Relaxed point defects in Cu2ZrSn (P63/mmc)

Each is one defect in a periodic cell, named by the atoms that it adds and removes. Nearby atoms may have rearranged, and its site needn't be the most stable one. Unless it was free, the lattice is the bulk crystal's, which may come from another functional.

One interstitial S atom (Cu32SSn16Zr16), relaxed in r2SCAN with the lattice free:
65
Lattice="4.2952 7.4184 0.0039 4.2952 -7.4184 -0.0039 -0.0001 -0.0075 -17.296" pbc="T T T"
Cu 4.297 4.965 -16.521
Cu 4.297 -2.452 -16.435
Cu 2.158 1.234 -16.409
Cu 6.437 1.234 -16.409
Zr 4.297 -4.946 -15.325
Zr 4.297 2.476 -15.295
Zr 2.171 -1.225 -15.192
Zr 6.424 -1.225 -15.192
Cu 4.297 4.902 -14.069
Cu 4.297 -2.528 -13.932
Cu 2.187 1.311 -13.861
Cu 6.408 1.311 -13.861
Sn 4.297 7.371 -13.346
Sn 2.089 -3.559 -12.989
Sn 6.505 -3.559 -12.989
Sn 4.297 -0.081 -12.96
Cu 4.297 -4.9 -12.711
Cu 4.297 2.447 -12.511
Cu 2.061 -1.087 -11.953
Cu 6.534 -1.087 -11.953
Cu 4.297 7.274 -10.753
Zr 4.297 -2.558 -10.71
Zr 2.431 1.463 -10.734
Zr 6.164 1.463 -10.734
Zr 4.297 4.633 -10.69
S 4.297 -5.158 -10.54
Cu 2.026 -1.104 -9.481
Cu 6.568 -1.104 -9.481
Cu 4.297 2.482 -9.006
Sn 4.297 -0.058 -8.572
Sn 2.19 -3.641 -8.518
Sn 6.405 -3.641 -8.518
Sn 4.297 -7.379 -8.172
Cu 4.297 -2.467 -7.615
Cu 2.214 1.287 -7.642
Cu 6.381 1.287 -7.642
Cu 4.297 4.922 -7.61
Zr 4.297 -4.906 -6.397
Zr 2.16 -1.228 -6.372
Zr 6.435 -1.228 -6.372
Zr 4.297 2.497 -6.267
Cu 4.297 -2.444 -5.119
Cu 2.142 1.25 -5.134
Cu 6.453 1.25 -5.134
Cu 4.297 4.976 -5.11
Sn 4.297 -7.391 -4.257
Sn 2.156 -3.686 -4.262
Sn 6.439 -3.686 -4.262
Sn 4.297 0.026 -4.243
Cu 4.297 -4.919 -3.414
Cu 2.148 -1.21 -3.381
Cu 6.447 -1.21 -3.381
Cu 4.297 2.504 -3.367
Zr 4.297 -2.443 -2.141
Zr 2.152 1.264 -2.139
Zr 6.443 1.264 -2.139
Zr 4.297 4.976 -2.145
Cu 4.297 -4.919 -0.954
Cu 2.146 -1.214 -0.897
Cu 6.449 -1.214 -0.897
Cu 4.297 2.505 -0.903
Sn 4.297 -7.386 -0.042
Sn 2.16 -3.692 -0.031
Sn 6.434 -3.692 -0.031
Sn 4.297 0.019 -0.021
